Relaxed structures from a DFT study of Mo(N(CH3)2)4(NH3) adsorbed on Mo/N-terminated β-Mo2N(001)

They can include metastable forms and reference structures, such as a clean host or a free molecule. Learned potentials proposed many of the starting structures, and made any amorphous part.

A slab (C8H27Mo109N59, net moment 0.5 μB), relaxed in rev-vdW-DF2 with the first 108 atoms held:
203
Lattice="12.7318 0 0 0 12.7318 0 0 0 30" pbc="T T F"
Mo 2.132 0 6
Mo 6.376 0 6
Mo 10.62 0 6
Mo 2.132 4.244 6
Mo 6.376 4.244 6
Mo 10.62 4.244 6
Mo 2.132 8.488 6
Mo 6.376 8.488 6
Mo 10.62 8.488 6
N 0.01 0 6.094
N 4.254 0 6.094
N 8.498 0 6.094
N 0.01 4.244 6.094
N 4.254 4.244 6.094
N 8.498 4.244 6.094
N 0.01 8.488 6.094
N 4.254 8.488 6.094
N 8.498 8.488 6.094
Mo 0.01 2.122 6.189
Mo 4.254 2.122 6.189
Mo 8.498 2.122 6.189
Mo 0.01 6.366 6.189
Mo 4.254 6.366 6.189
Mo 8.498 6.366 6.189
Mo 0.01 10.61 6.189
Mo 4.254 10.61 6.189
Mo 8.498 10.61 6.189
Mo 2.132 2.122 7.997
Mo 6.376 2.122 7.997
Mo 10.62 2.122 7.997
Mo 2.132 6.366 7.997
Mo 6.376 6.366 7.997
Mo 10.62 6.366 7.997
Mo 2.132 10.61 7.997
Mo 6.376 10.61 7.997
Mo 10.62 10.61 7.997
N 2.132 0 8.091
N 6.376 0 8.091
N 10.62 0 8.091
N 2.132 4.244 8.091
N 6.376 4.244 8.091
N 10.62 4.244 8.091
N 2.132 8.488 8.091
N 6.376 8.488 8.091
N 10.62 8.488 8.091
Mo 0.01 0 8.185
Mo 4.254 0 8.185
Mo 8.498 0 8.185
Mo 0.01 4.244 8.185
Mo 4.254 4.244 8.185
Mo 8.498 4.244 8.185
Mo 0.01 8.488 8.185
Mo 4.254 8.488 8.185
Mo 8.498 8.488 8.185
Mo 0.01 2.122 9.993
Mo 4.254 2.122 9.993
Mo 8.498 2.122 9.993
Mo 0.01 6.366 9.993
Mo 4.254 6.366 9.993
Mo 8.498 6.366 9.993
Mo 0.01 10.61 9.993
Mo 4.254 10.61 9.993
Mo 8.498 10.61 9.993
N 2.132 2.122 10.088
N 6.376 2.122 10.088
N 10.62 2.122 10.088
N 2.132 6.366 10.088
N 6.376 6.366 10.088
N 10.62 6.366 10.088
N 2.132 10.61 10.088
N 6.376 10.61 10.088
N 10.62 10.61 10.088
Mo 2.132 0 10.182
Mo 6.376 0 10.182
Mo 10.62 0 10.182
Mo 2.132 4.244 10.182
Mo 6.376 4.244 10.182
Mo 10.62 4.244 10.182
Mo 2.132 8.488 10.182
Mo 6.376 8.488 10.182
Mo 10.62 8.488 10.182
Mo 0.01 0 11.99
Mo 4.254 0 11.99
Mo 8.498 0 11.99
Mo 0.01 4.244 11.99
Mo 4.254 4.244 11.99
Mo 8.498 4.244 11.99
Mo 0.01 8.488 11.99
Mo 4.254 8.488 11.99
Mo 8.498 8.488 11.99
N 0.01 2.122 12.084
N 4.254 2.122 12.084
N 8.498 2.122 12.084
N 0.01 6.366 12.084
N 4.254 6.366 12.084
N 8.498 6.366 12.084
N 0.01 10.61 12.084
N 4.254 10.61 12.084
N 8.498 10.61 12.084
Mo 2.132 2.122 12.178
Mo 6.376 2.122 12.178
Mo 10.62 2.122 12.178
Mo 2.132 6.366 12.178
Mo 6.376 6.366 12.178
Mo 10.62 6.366 12.178
Mo 2.132 10.61 12.178
Mo 6.376 10.61 12.178
Mo 10.62 10.61 12.178
N 4.255 4.245 14.038
N 4.256 8.496 14.046
N 8.497 8.498 14.039
N 0.018 12.72 14.043
Mo 6.351 0.011 14.149
N 0.009 4.244 14.055
N 8.498 4.248 14.056
Mo 2.13 4.254 14.125
Mo 6.377 4.25 14.135
Mo 10.619 4.251 14.146
N 0.011 8.491 14.051
Mo 2.163 8.478 14.14
Mo 6.36 8.492 14.052
Mo 2.156 12.729 14.119
N 4.258 12.729 14.062
N 8.498 12.729 14.053
Mo 4.238 6.351 14.25
Mo 10.611 8.501 14.165
Mo 12.7 10.611 14.25
Mo 10.628 12.725 14.152
Mo 0.023 2.119 14.251
Mo 4.256 2.123 14.258
Mo 8.485 2.126 14.253
Mo 0.023 6.37 14.259
Mo 8.498 6.373 14.256
Mo 4.266 10.607 14.253
Mo 8.538 10.619 14.252
Mo 2.109 2.127 15.946
Mo 6.392 6.374 15.937
Mo 8.519 0.046 16.049
Mo 12.709 0.038 16.048
Mo 6.408 2.145 15.955
Mo 10.617 2.139 15.967
Mo 0.01 4.232 16.05
Mo 4.246 4.219 16.03
Mo 2.097 6.336 15.964
Mo 10.624 6.36 15.967
Mo 8.55 8.482 16.04
Mo 10.619 10.627 15.956
Mo 8.499 4.25 16.051
N 6.397 8.472 16.119
Mo 12.714 8.487 16.052
Mo 2.162 10.609 16.101
Mo 6.356 10.608 16.066
Mo 4.274 12.661 16.144
N 2.112 0.037 16.216
N 2.077 8.418 16.246
Mo 4.197 8.509 16.154
N 10.612 0.015 16.332
N 6.408 0.054 16.265
N 2.128 4.23 16.298
N 10.62 4.249 16.303
N 6.374 4.255 16.297
N 10.628 8.496 16.345
H 6.325 7.278 18.015
Mo 4.246 10.345 18.145
N 6.52 10.534 18.238
N 1.813 10.608 18.25
H 0.272 12.093 18.222
N 4.348 8.136 18.302
H 0.938 8.62 18.263
H 7.404 8.561 18.254
H 8.551 9.942 18.336
N 4.215 0.688 18.351
H 4.977 1.383 18.364
H 12.512 9.995 18.364
H 3.355 1.247 18.451
H 5.022 6.15 18.508
H 2.761 6.734 18.628
C 5.417 7.178 18.636
H 6.348 12.627 18.615
H 1.904 12.723 18.589
C 0.785 9.633 18.676
C 7.554 9.567 18.662
C 1.252 11.866 18.744
H 8 12.006 18.662
C 6.94 11.769 18.919
C 3.215 7.64 19.097
H 4.323 0.086 19.184
H 2.457 8.403 19.216
H 5.757 7.269 19.687
H 0.756 9.523 19.78
H 7.61 9.464 19.762
H 0.966 11.798 19.809
H 6.885 11.648 20.016
H 3.554 7.348 20.108
N 4.307 10.592 20.187
H 5.854 9.182 20.473
H 2.824 12.078 20.535
C 5.131 9.761 21.048
C 3.312 11.233 21.029
H 2.517 10.529 21.363
H 4.508 9.044 21.625
H 5.682 10.368 21.796
H 3.79 11.627 21.947

A slab (C8H27Mo109N59), relaxed in rev-vdW-DF2 with the first 108 atoms held:
203
Lattice="12.7318 0 0 0 12.7318 0 0 0 30" pbc="T T F"
Mo 2.132 0 6
Mo 6.376 0 6
Mo 10.62 0 6
Mo 2.132 4.244 6
Mo 6.376 4.244 6
Mo 10.62 4.244 6
Mo 2.132 8.488 6
Mo 6.376 8.488 6
Mo 10.62 8.488 6
N 0.01 0 6.094
N 4.254 0 6.094
N 8.498 0 6.094
N 0.01 4.244 6.094
N 4.254 4.244 6.094
N 8.498 4.244 6.094
N 0.01 8.488 6.094
N 4.254 8.488 6.094
N 8.498 8.488 6.094
Mo 0.01 2.122 6.189
Mo 4.254 2.122 6.189
Mo 8.498 2.122 6.189
Mo 0.01 6.366 6.189
Mo 4.254 6.366 6.189
Mo 8.498 6.366 6.189
Mo 0.01 10.61 6.189
Mo 4.254 10.61 6.189
Mo 8.498 10.61 6.189
Mo 2.132 2.122 7.997
Mo 6.376 2.122 7.997
Mo 10.62 2.122 7.997
Mo 2.132 6.366 7.997
Mo 6.376 6.366 7.997
Mo 10.62 6.366 7.997
Mo 2.132 10.61 7.997
Mo 6.376 10.61 7.997
Mo 10.62 10.61 7.997
N 2.132 0 8.091
N 6.376 0 8.091
N 10.62 0 8.091
N 2.132 4.244 8.091
N 6.376 4.244 8.091
N 10.62 4.244 8.091
N 2.132 8.488 8.091
N 6.376 8.488 8.091
N 10.62 8.488 8.091
Mo 0.01 0 8.185
Mo 4.254 0 8.185
Mo 8.498 0 8.185
Mo 0.01 4.244 8.185
Mo 4.254 4.244 8.185
Mo 8.498 4.244 8.185
Mo 0.01 8.488 8.185
Mo 4.254 8.488 8.185
Mo 8.498 8.488 8.185
Mo 0.01 2.122 9.993
Mo 4.254 2.122 9.993
Mo 8.498 2.122 9.993
Mo 0.01 6.366 9.993
Mo 4.254 6.366 9.993
Mo 8.498 6.366 9.993
Mo 0.01 10.61 9.993
Mo 4.254 10.61 9.993
Mo 8.498 10.61 9.993
N 2.132 2.122 10.088
N 6.376 2.122 10.088
N 10.62 2.122 10.088
N 2.132 6.366 10.088
N 6.376 6.366 10.088
N 10.62 6.366 10.088
N 2.132 10.61 10.088
N 6.376 10.61 10.088
N 10.62 10.61 10.088
Mo 2.132 0 10.182
Mo 6.376 0 10.182
Mo 10.62 0 10.182
Mo 2.132 4.244 10.182
Mo 6.376 4.244 10.182
Mo 10.62 4.244 10.182
Mo 2.132 8.488 10.182
Mo 6.376 8.488 10.182
Mo 10.62 8.488 10.182
Mo 0.01 0 11.99
Mo 4.254 0 11.99
Mo 8.498 0 11.99
Mo 0.01 4.244 11.99
Mo 4.254 4.244 11.99
Mo 8.498 4.244 11.99
Mo 0.01 8.488 11.99
Mo 4.254 8.488 11.99
Mo 8.498 8.488 11.99
N 0.01 2.122 12.084
N 4.254 2.122 12.084
N 8.498 2.122 12.084
N 0.01 6.366 12.084
N 4.254 6.366 12.084
N 8.498 6.366 12.084
N 0.01 10.61 12.084
N 4.254 10.61 12.084
N 8.498 10.61 12.084
Mo 2.132 2.122 12.178
Mo 6.376 2.122 12.178
Mo 10.62 2.122 12.178
Mo 2.132 6.366 12.178
Mo 6.376 6.366 12.178
Mo 10.62 6.366 12.178
Mo 2.132 10.61 12.178
Mo 6.376 10.61 12.178
Mo 10.62 10.61 12.178
N 0.007 0.017 14.046
N 8.496 0.001 14.023
N 4.229 4.247 14.043
Mo 10.617 4.238 13.958
N 12.718 4.258 14.04
N 0.011 8.486 14.031
N 8.501 8.471 14.039
N 4.248 0 14.061
N 8.515 4.238 14.099
Mo 6.377 4.251 14.055
Mo 2.115 8.483 14.146
N 4.257 8.491 14.065
Mo 10.622 8.501 14.078
Mo 6.388 12.727 14.132
Mo 10.618 12.725 14.128
Mo 2.132 0.005 14.159
Mo 4.274 2.12 14.244
Mo 2.095 4.255 14.167
Mo 4.235 6.379 14.244
Mo 6.385 8.471 14.162
Mo 4.258 10.616 14.249
Mo 0.012 2.138 14.283
Mo 8.523 2.147 14.283
Mo 8.494 6.335 14.284
Mo 0.048 6.354 14.273
Mo 8.526 10.62 14.256
Mo 12.717 10.61 14.258
Mo 6.32 2.124 15.918
Mo 6.369 6.356 15.944
Mo 8.512 0.008 16.045
Mo 2.131 2.123 15.958
Mo 10.584 2.089 16.027
Mo 4.264 4.245 16.028
Mo 2.183 6.399 15.959
Mo 0.022 8.497 16.045
Mo 8.483 8.529 16.023
Mo 2.148 10.611 15.967
Mo 6.365 10.615 15.963
Mo 10.62 10.604 15.974
Mo 0.043 12.677 16.034
N 10.694 4.186 16.07
Mo 0.15 4.282 16.141
Mo 4.268 8.53 16.059
Mo 4.261 12.724 16.058
N 6.385 4.213 16.172
Mo 10.625 6.381 16.238
N 10.615 8.526 16.202
N 2.151 0.001 16.323
N 2.234 4.276 16.32
Mo 8.5 4.334 16.273
N 2.14 8.504 16.31
N 6.376 8.493 16.319
N 6.39 12.722 16.278
N 10.653 12.68 16.253
H 8.049 1.769 17.694
H 0.204 1.784 17.826
H 7.724 6.805 17.837
H 0.24 6.876 18.026
H 9.06 0.232 18.069
H 1.83 2.616 18.053
Mo 10.404 4.567 18.093
H 6.272 5.694 18.095
H 12.088 8.475 18.212
C 8.849 1.33 18.32
N 10.071 2.128 18.262
N 0.09 3.859 18.309
C 0.745 2.553 18.4
N 8.192 4.803 18.392
C 7.312 5.974 18.441
N 10.869 6.734 18.386
C 12.166 7.4 18.56
H 9.813 8.557 18.765
H 1.832 4.902 19.001
H 11.293 0.595 19.147
H 6.649 3.474 19.051
C 9.951 7.544 19.2
H 8.438 1.211 19.343
C 0.791 4.673 19.311
H 8.977 7.075 19.306
C 10.874 1.597 19.375
H 0.871 2.192 19.442
C 7.619 3.889 19.393
H 0.284 5.615 19.508
H 7.131 6.357 19.467
H 11.688 2.269 19.641
H 8.294 3.064 19.611
H 12.456 7.52 19.627
H 10.371 7.697 20.217
H 10.237 1.468 20.276
H 0.867 4.12 20.274
H 7.424 4.432 20.34
N 10.471 4.597 20.377
H 11.439 4.686 20.701
H 9.949 5.397 20.747
H 10.083 3.751 20.803

A slab (C8H27Mo109N59, net moment 1 μB), relaxed in rev-vdW-DF2 with the first 108 atoms held:
203
Lattice="12.7318 0 0 0 12.7318 0 0 0 30" pbc="T T F"
Mo 2.132 0 6
Mo 6.376 0 6
Mo 10.62 0 6
Mo 2.132 4.244 6
Mo 6.376 4.244 6
Mo 10.62 4.244 6
Mo 2.132 8.488 6
Mo 6.376 8.488 6
Mo 10.62 8.488 6
N 0.01 0 6.094
N 4.254 0 6.094
N 8.498 0 6.094
N 0.01 4.244 6.094
N 4.254 4.244 6.094
N 8.498 4.244 6.094
N 0.01 8.488 6.094
N 4.254 8.488 6.094
N 8.498 8.488 6.094
Mo 0.01 2.122 6.189
Mo 4.254 2.122 6.189
Mo 8.498 2.122 6.189
Mo 0.01 6.366 6.189
Mo 4.254 6.366 6.189
Mo 8.498 6.366 6.189
Mo 0.01 10.61 6.189
Mo 4.254 10.61 6.189
Mo 8.498 10.61 6.189
Mo 2.132 2.122 7.997
Mo 6.376 2.122 7.997
Mo 10.62 2.122 7.997
Mo 2.132 6.366 7.997
Mo 6.376 6.366 7.997
Mo 10.62 6.366 7.997
Mo 2.132 10.61 7.997
Mo 6.376 10.61 7.997
Mo 10.62 10.61 7.997
N 2.132 0 8.091
N 6.376 0 8.091
N 10.62 0 8.091
N 2.132 4.244 8.091
N 6.376 4.244 8.091
N 10.62 4.244 8.091
N 2.132 8.488 8.091
N 6.376 8.488 8.091
N 10.62 8.488 8.091
Mo 0.01 0 8.185
Mo 4.254 0 8.185
Mo 8.498 0 8.185
Mo 0.01 4.244 8.185
Mo 4.254 4.244 8.185
Mo 8.498 4.244 8.185
Mo 0.01 8.488 8.185
Mo 4.254 8.488 8.185
Mo 8.498 8.488 8.185
Mo 0.01 2.122 9.993
Mo 4.254 2.122 9.993
Mo 8.498 2.122 9.993
Mo 0.01 6.366 9.993
Mo 4.254 6.366 9.993
Mo 8.498 6.366 9.993
Mo 0.01 10.61 9.993
Mo 4.254 10.61 9.993
Mo 8.498 10.61 9.993
N 2.132 2.122 10.088
N 6.376 2.122 10.088
N 10.62 2.122 10.088
N 2.132 6.366 10.088
N 6.376 6.366 10.088
N 10.62 6.366 10.088
N 2.132 10.61 10.088
N 6.376 10.61 10.088
N 10.62 10.61 10.088
Mo 2.132 0 10.182
Mo 6.376 0 10.182
Mo 10.62 0 10.182
Mo 2.132 4.244 10.182
Mo 6.376 4.244 10.182
Mo 10.62 4.244 10.182
Mo 2.132 8.488 10.182
Mo 6.376 8.488 10.182
Mo 10.62 8.488 10.182
Mo 0.01 0 11.99
Mo 4.254 0 11.99
Mo 8.498 0 11.99
Mo 0.01 4.244 11.99
Mo 4.254 4.244 11.99
Mo 8.498 4.244 11.99
Mo 0.01 8.488 11.99
Mo 4.254 8.488 11.99
Mo 8.498 8.488 11.99
N 0.01 2.122 12.084
N 4.254 2.122 12.084
N 8.498 2.122 12.084
N 0.01 6.366 12.084
N 4.254 6.366 12.084
N 8.498 6.366 12.084
N 0.01 10.61 12.084
N 4.254 10.61 12.084
N 8.498 10.61 12.084
Mo 2.132 2.122 12.178
Mo 6.376 2.122 12.178
Mo 10.62 2.122 12.178
Mo 2.132 6.366 12.178
Mo 6.376 6.366 12.178
Mo 10.62 6.366 12.178
Mo 2.132 10.61 12.178
Mo 6.376 10.61 12.178
Mo 10.62 10.61 12.178
N 4.253 0 14.043
N 0.013 4.252 14.03
N 8.5 8.488 14.049
N 0.012 0.001 14.061
N 8.495 0.002 14.058
Mo 10.621 0.002 14.144
Mo 2.153 4.246 14.069
N 4.254 4.243 14.054
N 8.498 4.246 14.06
N 0.016 8.483 14.051
Mo 2.159 8.497 14.145
N 4.253 8.486 14.054
Mo 6.358 8.48 14.112
Mo 2.127 12.722 14.15
Mo 6.38 0.001 14.15
Mo 6.349 4.247 14.161
Mo 10.638 4.249 14.16
Mo 4.307 6.363 14.223
Mo 8.534 6.367 14.245
Mo 12.696 6.37 14.248
Mo 10.619 8.48 14.153
Mo 0.023 2.131 14.263
Mo 4.263 2.123 14.258
Mo 8.495 2.126 14.259
Mo 0.026 10.608 14.264
Mo 4.247 10.615 14.255
Mo 8.49 10.612 14.256
Mo 2.128 2.122 15.941
Mo 4.258 0.015 16.026
Mo 6.387 2.113 15.964
Mo 10.605 2.114 15.971
Mo 12.707 4.247 16.049
Mo 6.273 6.376 16.011
Mo 10.581 6.372 15.963
Mo 8.537 8.496 16.049
Mo 2.122 10.611 15.966
Mo 6.374 10.604 15.955
Mo 10.61 10.621 15.963
Mo 0.016 0.014 16.056
Mo 8.505 0.006 16.056
N 2.141 4.201 16.142
Mo 8.523 4.252 16.057
Mo 2.151 6.36 16.079
Mo 12.693 8.511 16.05
Mo 4.327 4.343 16.178
Mo 4.238 8.407 16.169
N 2.08 8.524 16.244
N 6.4 8.49 16.203
N 2.137 0.002 16.318
N 6.379 0 16.313
N 10.626 0 16.302
N 6.441 4.224 16.284
N 10.616 4.245 16.331
N 10.611 8.493 16.343
H 0.888 4.205 18.052
H 12.432 5.58 18.195
N 1.714 6.226 18.199
H 5.774 10.436 18.187
Mo 4.007 6.349 18.326
N 4.314 8.876 18.284
H 2.351 9.791 18.27
N 4.315 4.137 18.357
H 0.193 7.711 18.417
H 3.549 2.167 18.486
H 2.3 3.434 18.506
C 0.701 5.202 18.509
H 6.987 6.263 18.54
H 6.456 8.815 18.454
H 3.714 10.902 18.538
H 6.45 4.144 18.59
H 5.687 2.56 18.733
C 5.595 9.441 18.702
H 1.862 8.245 18.806
C 3.34 9.879 18.756
C 3.301 3.186 18.852
C 1.177 7.411 18.87
C 5.56 3.639 18.968
N 6.166 6.456 19.138
H 0.617 4.995 19.592
H 6.331 7.376 19.554
H 5.614 9.706 19.779
H 3.17 9.813 19.85
H 6.176 5.782 19.91
H 0.977 7.206 19.938
H 3.292 3.141 19.956
H 5.512 3.721 20.074
N 3.692 6.488 20.365
H 2.346 4.871 20.526
H 4.865 8.212 20.736
C 2.881 5.586 21.152
C 4.293 7.446 21.267
H 2.133 6.138 21.763
H 3.496 5.004 21.876
H 3.515 7.974 21.86
H 4.966 6.965 22.013

A slab (C8H27Mo109N59, net moment 0.4 μB), relaxed in rev-vdW-DF2 with the first 108 atoms held:
203
Lattice="12.7318 0 0 0 12.7318 0 0 0 30" pbc="T T F"
Mo 2.132 0 6
Mo 6.376 0 6
Mo 10.62 0 6
Mo 2.132 4.244 6
Mo 6.376 4.244 6
Mo 10.62 4.244 6
Mo 2.132 8.488 6
Mo 6.376 8.488 6
Mo 10.62 8.488 6
N 0.01 0 6.094
N 4.254 0 6.094
N 8.498 0 6.094
N 0.01 4.244 6.094
N 4.254 4.244 6.094
N 8.498 4.244 6.094
N 0.01 8.488 6.094
N 4.254 8.488 6.094
N 8.498 8.488 6.094
Mo 0.01 2.122 6.189
Mo 4.254 2.122 6.189
Mo 8.498 2.122 6.189
Mo 0.01 6.366 6.189
Mo 4.254 6.366 6.189
Mo 8.498 6.366 6.189
Mo 0.01 10.61 6.189
Mo 4.254 10.61 6.189
Mo 8.498 10.61 6.189
Mo 2.132 2.122 7.997
Mo 6.376 2.122 7.997
Mo 10.62 2.122 7.997
Mo 2.132 6.366 7.997
Mo 6.376 6.366 7.997
Mo 10.62 6.366 7.997
Mo 2.132 10.61 7.997
Mo 6.376 10.61 7.997
Mo 10.62 10.61 7.997
N 2.132 0 8.091
N 6.376 0 8.091
N 10.62 0 8.091
N 2.132 4.244 8.091
N 6.376 4.244 8.091
N 10.62 4.244 8.091
N 2.132 8.488 8.091
N 6.376 8.488 8.091
N 10.62 8.488 8.091
Mo 0.01 0 8.185
Mo 4.254 0 8.185
Mo 8.498 0 8.185
Mo 0.01 4.244 8.185
Mo 4.254 4.244 8.185
Mo 8.498 4.244 8.185
Mo 0.01 8.488 8.185
Mo 4.254 8.488 8.185
Mo 8.498 8.488 8.185
Mo 0.01 2.122 9.993
Mo 4.254 2.122 9.993
Mo 8.498 2.122 9.993
Mo 0.01 6.366 9.993
Mo 4.254 6.366 9.993
Mo 8.498 6.366 9.993
Mo 0.01 10.61 9.993
Mo 4.254 10.61 9.993
Mo 8.498 10.61 9.993
N 2.132 2.122 10.088
N 6.376 2.122 10.088
N 10.62 2.122 10.088
N 2.132 6.366 10.088
N 6.376 6.366 10.088
N 10.62 6.366 10.088
N 2.132 10.61 10.088
N 6.376 10.61 10.088
N 10.62 10.61 10.088
Mo 2.132 0 10.182
Mo 6.376 0 10.182
Mo 10.62 0 10.182
Mo 2.132 4.244 10.182
Mo 6.376 4.244 10.182
Mo 10.62 4.244 10.182
Mo 2.132 8.488 10.182
Mo 6.376 8.488 10.182
Mo 10.62 8.488 10.182
Mo 0.01 0 11.99
Mo 4.254 0 11.99
Mo 8.498 0 11.99
Mo 0.01 4.244 11.99
Mo 4.254 4.244 11.99
Mo 8.498 4.244 11.99
Mo 0.01 8.488 11.99
Mo 4.254 8.488 11.99
Mo 8.498 8.488 11.99
N 0.01 2.122 12.084
N 4.254 2.122 12.084
N 8.498 2.122 12.084
N 0.01 6.366 12.084
N 4.254 6.366 12.084
N 8.498 6.366 12.084
N 0.01 10.61 12.084
N 4.254 10.61 12.084
N 8.498 10.61 12.084
Mo 2.132 2.122 12.178
Mo 6.376 2.122 12.178
Mo 10.62 2.122 12.178
Mo 2.132 6.366 12.178
Mo 6.376 6.366 12.178
Mo 10.62 6.366 12.178
Mo 2.132 10.61 12.178
Mo 6.376 10.61 12.178
Mo 10.62 10.61 12.178
N 4.253 4.243 14.038
N 0.014 8.494 14.044
N 0.013 12.724 14.047
N 4.254 12.725 14.035
N 8.497 12.727 14.039
Mo 2.155 0.003 14.108
Mo 6.349 -0.001 14.103
N 0.01 4.242 14.056
Mo 2.131 4.235 14.134
Mo 6.377 4.235 14.129
N 8.498 4.242 14.055
Mo 10.619 4.239 14.146
Mo 2.154 8.486 14.119
N 4.254 8.492 14.061
Mo 6.349 8.488 14.149
N 8.494 8.496 14.053
Mo 10.624 8.494 14.152
Mo 12.695 10.605 14.247
Mo 10.611 12.72 14.16
Mo 0.016 2.117 14.255
Mo 4.257 2.137 14.25
Mo 8.487 2.115 14.261
Mo 0.029 6.364 14.251
Mo 4.255 6.365 14.258
Mo 8.491 6.365 14.253
Mo 4.257 10.611 14.251
Mo 8.527 10.603 14.257
Mo 2.11 6.352 15.947
Mo 6.411 6.352 15.95
Mo 12.685 0.01 16.04
Mo 2.105 2.132 15.953
Mo 6.401 2.136 15.955
Mo 10.626 2.128 15.965
Mo 4.256 4.264 16.03
Mo 10.626 6.35 15.968
Mo 12.712 8.451 16.047
Mo 10.634 10.593 15.955
Mo 8.524 12.726 16.049
Mo 0.007 4.243 16.051
Mo 8.499 4.245 16.051
Mo 8.522 8.433 16.051
Mo 4.268 8.548 16.143
Mo 2.18 10.611 16.121
Mo 6.369 10.614 16.09
Mo 4.235 12.71 16.141
N 2.069 0.041 16.193
N 6.388 0.051 16.191
N 2.112 8.443 16.217
N 2.131 4.245 16.301
N 6.379 4.248 16.296
N 10.619 4.239 16.302
N 6.408 8.445 16.264
N 10.616 8.473 16.333
N 10.606 12.723 16.34
H 7.782 12.619 18.128
H 2.17 1.2 18.189
N 6.715 10.709 18.221
Mo 4.179 10.865 18.156
N 4.163 0.353 18.283
H 5.063 7.092 18.343
N 4.275 7.759 18.334
H 0.343 9.175 18.26
N 1.96 10.562 18.299
H 8.801 11.118 18.254
H 5.591 1.928 18.399
H 1.221 12.569 18.416
H 3.438 7.174 18.458
H 8.078 9.093 18.527
H 1.937 8.427 18.565
C 7.844 11.592 18.565
H 6.229 0.289 18.724
H 3.466 2.305 18.692
H 6.366 8.663 18.688
H 0.019 11.306 18.745
C 3.106 1.261 18.767
C 1.339 9.314 18.769
C 5.376 0.934 18.871
C 7.079 9.458 18.888
C 1.08 11.595 18.884
H 4.375 8.384 19.152
H 7.925 11.774 19.657
H 2.852 1.066 19.827
H 1.089 9.364 19.842
H 5.246 1.12 19.953
H 7.179 9.597 19.981
H 1.262 11.703 19.971
N 4.369 10.476 20.168
H 6.081 11.696 20.416
H 2.853 9.037 20.57
C 5.311 11.202 21.009
C 3.42 9.83 21.063
H 2.694 10.545 21.506
H 4.79 11.978 21.608
H 5.805 10.523 21.733
H 3.959 9.364 21.911
